Relaxed structures: P63mc MoN(10-10) on Pm-3m NdHg(110)

2 cells of MoN(10-10) on 3 of NdHg(110), with [0001] along [1-10]; the film is strained by −0.6% and −4.7% in the plane and +3.7% along its normal. The learned potential PET-MAD placed the film on the substrate, for up to three pairs of terminations. DFT then relaxed up to 6 Å on each side of the interface, with the rest of the substrate held and the rest of the film rigid, and the same atoms of each slab alone.

The interface (15 Hg, 48 Mo, 48 N and 15 Nd atoms), relaxed in r2SCAN+rVV10:
126
Lattice="0 5.3741 0 -11.4001 0 0 0 0 40.96" pbc="T T F"
Nd -7.604 5.356 6.664
Nd -3.804 5.356 6.664
Nd -0.004 5.356 6.664
Hg -9.504 2.67 6.908
Hg -5.704 2.67 6.908
Hg -1.904 2.67 6.908
Hg -9.491 5.372 9.36
Hg -5.691 5.372 9.36
Hg -1.891 5.372 9.36
Nd -7.599 2.682 9.644
Nd -3.799 2.682 9.644
Nd 0.001 2.682 9.644
Nd -7.6 0 12.368
Nd -3.8 0 12.368
Nd 0 0 12.368
Hg -9.5 2.687 12.368
Hg -5.7 2.687 12.368
Hg -1.9 2.687 12.368
Hg -9.503 0.016 14.919
Hg -5.75 0.009 14.924
Hg -1.854 0.02 14.936
Nd -3.798 2.719 15.075
Nd -11.379 2.705 15.202
Nd -7.613 2.702 15.195
Nd -3.823 0.102 17.639
Nd -7.681 0.075 17.746
Nd -11.332 0.066 17.771
Hg -5.647 2.795 17.901
Hg -1.965 2.786 17.882
Hg -9.499 2.77 18.085
N -9.492 0.076 19.635
N -6.636 0.287 19.769
N -0.939 0.293 19.799
N -3.787 0.005 19.884
Mo -2.168 4.108 20.437
Mo -11.045 4.096 20.497
Mo -7.926 4.082 20.453
Mo -5.41 4.115 20.461
Mo -10.792 1.419 20.726
Mo -8.173 1.413 20.696
Mo -5.135 1.406 20.741
Mo -2.439 1.405 20.719
N -3.786 2.892 21.409
N -6.638 2.768 21.47
N -0.935 2.76 21.461
N -9.482 2.901 21.482
N -8.053 5.266 22.274
N -2.354 5.275 22.296
N -10.908 5.365 22.285
N -5.214 5.372 22.303
Mo -9.409 1.377 22.954
Mo -6.707 1.371 22.98
Mo -3.717 1.39 22.952
Mo -1.008 1.375 22.982
Mo -9.542 4.059 23.298
Mo -6.569 4.065 23.305
Mo -3.852 4.065 23.273
Mo -0.867 4.069 23.299
N -10.898 2.588 24.009
N -5.197 2.594 24.008
N -8.063 2.656 24.026
N -2.367 2.663 24.019
N -9.468 0.18 24.785
N -3.767 0.178 24.782
N -0.916 0.15 24.857
N -6.616 0.153 24.858
Mo -10.853 4.099 25.532
Mo -8.088 4.115 25.524
Mo -5.153 4.099 25.532
Mo -2.388 4.115 25.524
Mo -10.85 1.411 25.854
Mo -8.085 1.426 25.862
Mo -5.15 1.411 25.854
Mo -2.385 1.426 25.862
N -6.621 2.847 26.551
N -0.921 2.847 26.551
N -9.463 2.871 26.61
N -3.763 2.871 26.61
N -10.866 5.261 27.378
N -8.048 5.333 27.374
N -5.166 5.261 27.378
N -2.348 5.333 27.374
Mo -9.51 1.369 28.124
Mo -6.55 1.362 28.088
Mo -3.81 1.369 28.124
Mo -0.85 1.362 28.088
Mo -9.398 4.05 28.444
Mo -6.663 4.056 28.408
Mo -3.698 4.05 28.444
Mo -0.963 4.056 28.408
N -8.023 2.581 29.148
N -2.323 2.581 29.148
N -10.889 2.665 29.15
N -5.189 2.665 29.15
N -9.458 0.161 29.95
N -6.601 0.174 29.924
N -3.758 0.161 29.95
N -0.901 0.174 29.924
Mo -10.904 4.113 30.711
Mo -8.009 4.094 30.664
Mo -5.204 4.113 30.711
Mo -2.309 4.094 30.664
Mo -10.883 1.397 30.962
Mo -8.026 1.385 30.983
Mo -5.183 1.397 30.962
Mo -2.326 1.385 30.983
N -9.46 2.836 31.68
N -6.601 2.827 31.695
N -3.76 2.836 31.68
N -0.901 2.827 31.695
N -10.879 0.022 32.523
N -5.179 0.022 32.523
N -8.025 5.266 32.495
N -2.325 5.266 32.495
Mo -9.355 1.353 33.261
Mo -6.709 1.352 33.265
Mo -3.655 1.353 33.261
Mo -1.009 1.352 33.265
Mo -9.588 3.97 33.408
Mo -6.461 3.968 33.416
Mo -3.887 3.97 33.408
Mo -0.761 3.968 33.416
N -10.876 2.548 34.081
N -5.175 2.548 34.081
N -8.031 2.777 34.065
N -2.331 2.777 34.065

The strained slab of P63mc MoN(10-10) alone (48 Mo and 48 N atoms), relaxed in r2SCAN+rVV10:
96
Lattice="0 5.3741 0 -11.4001 0 0 0 0 28" pbc="T T F"
N -9.481 0.071 6.902
N -3.781 0.071 6.901
N -6.632 0.226 6.853
N -0.932 0.226 6.853
Mo -7.894 4.176 7.516
Mo -2.194 4.176 7.516
Mo -11.09 4.164 7.61
Mo -5.39 4.164 7.609
Mo -10.759 1.425 7.715
Mo -5.059 1.425 7.716
Mo -8.173 1.455 7.715
Mo -2.473 1.454 7.715
N -6.631 2.764 8.494
N -0.931 2.764 8.494
N -9.489 2.917 8.487
N -3.789 2.917 8.487
N -10.927 0.057 9.327
N -5.226 0.057 9.328
N -8.073 5.277 9.327
N -2.373 5.277 9.327
Mo -9.419 1.419 9.997
Mo -6.736 1.394 10.029
Mo -3.719 1.419 9.997
Mo -1.036 1.394 10.029
Mo -9.564 4.093 10.299
Mo -6.578 4.092 10.295
Mo -3.864 4.093 10.299
Mo -0.878 4.092 10.295
N -10.913 2.616 11.028
N -5.213 2.616 11.028
N -8.076 2.693 11.053
N -2.376 2.693 11.053
N -9.488 0.203 11.821
N -3.787 0.203 11.821
N -6.639 0.168 11.893
N -0.939 0.168 11.893
Mo -8.111 4.138 12.55
Mo -2.41 4.138 12.55
Mo -10.876 4.123 12.558
Mo -5.176 4.123 12.558
Mo -10.872 1.435 12.88
Mo -5.172 1.435 12.88
Mo -8.107 1.45 12.887
Mo -2.407 1.45 12.887
N -9.486 2.895 13.636
N -6.644 2.87 13.577
N -3.786 2.895 13.636
N -0.943 2.87 13.577
N -10.889 5.285 14.403
N -5.189 5.285 14.403
N -8.071 5.357 14.399
N -2.371 5.357 14.399
Mo -9.533 1.392 15.149
Mo -6.572 1.386 15.114
Mo -3.833 1.392 15.149
Mo -0.872 1.386 15.114
Mo -6.685 4.08 15.433
Mo -0.985 4.08 15.433
Mo -9.421 4.074 15.47
Mo -3.721 4.074 15.47
N -8.046 2.605 16.173
N -2.346 2.605 16.173
N -10.912 2.689 16.176
N -5.212 2.689 16.176
N -6.623 0.198 16.949
N -0.923 0.198 16.949
N -9.48 0.185 16.975
N -3.78 0.185 16.975
Mo -10.927 4.137 17.737
Mo -8.032 4.117 17.689
Mo -5.227 4.137 17.737
Mo -2.332 4.117 17.689
Mo -10.905 1.421 17.988
Mo -8.049 1.408 18.008
Mo -5.205 1.421 17.988
Mo -2.349 1.408 18.008
N -9.482 2.86 18.706
N -6.624 2.851 18.72
N -3.782 2.86 18.706
N -0.924 2.851 18.72
N -10.902 0.045 19.549
N -5.201 0.045 19.549
N -8.047 5.29 19.52
N -2.347 5.29 19.52
Mo -9.377 1.376 20.286
Mo -6.731 1.375 20.291
Mo -3.677 1.376 20.286
Mo -1.031 1.375 20.291
Mo -9.61 3.993 20.433
Mo -6.483 3.991 20.441
Mo -3.91 3.993 20.433
Mo -0.783 3.991 20.441
N -10.898 2.572 21.107
N -5.198 2.572 21.107
N -8.053 2.8 21.091
N -2.353 2.8 21.091

The interface (15 Hg, 48 Mo, 48 N and 15 Nd atoms), relaxed in r2SCAN+rVV10:
126
Lattice="0 5.3741 0 -11.4001 0 0 0 0 40.96" pbc="T T F"
Nd -7.604 5.356 6.658
Nd -3.804 5.356 6.658
Nd -0.004 5.356 6.658
Hg -9.504 2.67 6.903
Hg -5.704 2.67 6.903
Hg -1.904 2.67 6.903
Hg -9.491 5.372 9.354
Hg -5.691 5.372 9.354
Hg -1.891 5.372 9.354
Nd -7.599 2.682 9.638
Nd -3.799 2.682 9.638
Nd 0.001 2.682 9.638
Nd -7.6 0 12.363
Nd -3.8 0 12.363
Nd 0 0 12.363
Hg -9.5 2.687 12.363
Hg -5.7 2.687 12.363
Hg -1.9 2.687 12.363
Hg -1.945 5.346 14.93
Hg -9.449 5.36 14.919
Hg -5.7 5.353 14.912
Nd -0.011 2.647 15.07
Nd -7.592 2.665 15.191
Nd -3.827 2.663 15.197
Nd -11.363 5.258 17.636
Nd -7.51 5.285 17.741
Nd -3.862 5.298 17.762
Hg -9.544 2.569 17.893
Hg -1.831 2.578 17.88
Hg -5.696 2.595 18.082
N -5.707 5.293 19.628
N -8.567 5.081 19.76
N -2.862 5.077 19.794
N -0.015 5.366 19.879
Mo -7.275 1.283 20.448
Mo -1.631 1.259 20.433
Mo -9.791 1.255 20.452
Mo -4.157 1.273 20.486
Mo -10.066 3.964 20.734
Mo -7.029 3.958 20.701
Mo -4.408 3.951 20.719
Mo -1.362 3.964 20.72
N -0.01 2.479 21.413
N -2.866 2.611 21.448
N -5.715 2.47 21.483
N -8.56 2.607 21.453
N -9.987 0.004 22.293
N -4.293 0.011 22.277
N -7.145 0.102 22.275
N -1.445 0.092 22.298
Mo -8.498 3.998 22.969
Mo -5.786 3.991 22.959
Mo -2.8 3.994 22.969
Mo -0.078 3.98 22.953
Mo -11.347 1.302 23.273
Mo -8.642 1.309 23.292
Mo -5.654 1.308 23.297
Mo -2.941 1.304 23.289
N -7.149 2.717 24.012
N -1.445 2.711 24.003
N -9.994 2.774 24.013
N -4.292 2.779 24.015
N -8.582 5.242 24.813
N -5.725 5.173 24.82
N -2.883 5.242 24.811
N -0.025 5.174 24.816
Mo -10.057 1.27 25.545
Mo -7.096 1.264 25.51
Mo -4.357 1.27 25.545
Mo -1.396 1.264 25.51
Mo -7.21 3.958 25.829
Mo -1.51 3.958 25.829
Mo -9.945 3.952 25.866
Mo -4.245 3.952 25.866
N -8.565 2.478 26.578
N -2.865 2.478 26.578
N -5.747 2.55 26.58
N -0.046 2.55 26.58
N -7.161 0.087 27.344
N -1.461 0.087 27.344
N -10.018 0.063 27.403
N -4.318 0.063 27.403
Mo -8.55 4.001 28.1
Mo -5.785 4.017 28.093
Mo -2.85 4.001 28.1
Mo -0.085 4.017 28.093
Mo -8.546 1.313 28.422
Mo -5.782 1.328 28.43
Mo -2.846 1.313 28.422
Mo -0.081 1.328 28.43
N -10.019 2.739 29.12
N -4.319 2.739 29.12
N -7.159 2.767 29.171
N -1.459 2.767 29.171
N -8.579 5.165 29.94
N -5.744 5.237 29.934
N -2.879 5.165 29.94
N -0.043 5.237 29.934
Mo -9.955 1.264 30.681
Mo -7.216 1.277 30.676
Mo -4.255 1.264 30.681
Mo -1.516 1.277 30.676
Mo -10.078 3.972 30.956
Mo -7.1 3.98 30.985
Mo -4.378 3.972 30.956
Mo -1.4 3.98 30.985
N -5.723 2.477 31.702
N -0.023 2.477 31.702
N -8.598 2.587 31.682
N -2.898 2.587 31.682
N -7.156 0.104 32.498
N -1.456 0.104 32.498
N -10.007 5.365 32.507
N -4.307 5.365 32.507
Mo -8.478 4.016 33.247
Mo -2.778 4.016 33.247
Mo -5.829 4.034 33.262
Mo -0.129 4.034 33.262
Mo -8.717 1.413 33.392
Mo -3.017 1.413 33.392
Mo -11.291 1.401 33.466
Mo -5.591 1.401 33.466
N -7.157 2.607 34.069
N -1.456 2.607 34.069
N -9.999 2.83 34.088
N -4.299 2.83 34.088

The strained slab of P63mc MoN(10-10) alone (48 Mo and 48 N atoms), relaxed in r2SCAN+rVV10:
96
Lattice="0 5.3741 0 -11.4001 0 0 0 0 28" pbc="T T F"
N -8.567 5.138 6.848
N -2.867 5.137 6.848
N -5.72 5.297 6.893
N -0.02 5.297 6.893
Mo -7.305 1.188 7.511
Mo -1.605 1.188 7.51
Mo -9.811 1.201 7.588
Mo -4.112 1.201 7.588
Mo -10.144 3.94 7.709
Mo -7.025 3.911 7.71
Mo -4.444 3.94 7.71
Mo -1.325 3.91 7.709
N -5.707 2.449 8.488
N -0.007 2.449 8.489
N -8.569 2.606 8.474
N -2.869 2.606 8.474
N -7.126 0.087 9.325
N -1.426 0.088 9.325
N -9.972 5.318 9.316
N -4.272 5.319 9.316
Mo -5.775 3.949 9.997
Mo -0.075 3.949 9.997
Mo -8.471 3.971 10.012
Mo -2.771 3.971 10.012
Mo -11.334 1.272 10.296
Mo -8.626 1.278 10.284
Mo -5.634 1.272 10.296
Mo -2.926 1.278 10.284
N -9.977 2.748 11.029
N -7.13 2.678 11.034
N -4.277 2.748 11.029
N -1.43 2.678 11.034
N -5.706 5.144 11.849
N -0.006 5.144 11.849
N -8.562 5.224 11.846
N -2.862 5.224 11.846
Mo -7.076 1.236 12.529
Mo -1.376 1.236 12.529
Mo -10.037 1.242 12.565
Mo -4.336 1.242 12.565
Mo -7.189 3.93 12.849
Mo -1.489 3.93 12.849
Mo -9.925 3.924 12.885
Mo -4.224 3.924 12.885
N -8.544 2.45 13.597
N -2.844 2.45 13.597
N -5.726 2.522 13.6
N -0.026 2.522 13.6
N -9.998 0.035 14.422
N -4.298 0.035 14.422
N -7.14 0.059 14.364
N -1.44 0.059 14.364
Mo -8.53 3.973 15.12
Mo -5.764 3.988 15.112
Mo -2.83 3.973 15.12
Mo -0.064 3.988 15.112
Mo -8.526 1.285 15.442
Mo -5.761 1.3 15.45
Mo -2.826 1.285 15.442
Mo -0.061 1.3 15.45
N -9.998 2.711 16.14
N -4.298 2.711 16.14
N -7.139 2.739 16.19
N -1.439 2.739 16.19
N -8.559 5.137 16.96
N -2.859 5.137 16.96
N -5.723 5.209 16.954
N -0.023 5.209 16.954
Mo -9.934 1.236 17.7
Mo -7.195 1.249 17.696
Mo -4.234 1.236 17.7
Mo -1.495 1.249 17.696
Mo -10.057 3.944 17.975
Mo -4.357 3.944 17.975
Mo -7.08 3.952 18.004
Mo -1.38 3.952 18.004
N -5.702 2.448 18.722
N -0.003 2.448 18.722
N -8.578 2.558 18.702
N -2.878 2.558 18.702
N -7.136 0.075 19.518
N -1.436 0.075 19.518
N -9.987 5.337 19.527
N -4.287 5.337 19.527
Mo -8.458 3.988 20.266
Mo -5.808 4.006 20.282
Mo -2.758 3.988 20.266
Mo -0.108 4.006 20.282
Mo -8.696 1.385 20.411
Mo -2.996 1.385 20.411
Mo -11.27 1.373 20.486
Mo -5.57 1.373 20.486
N -7.136 2.579 21.089
N -1.436 2.579 21.089
N -9.979 2.802 21.108
N -4.279 2.802 21.108
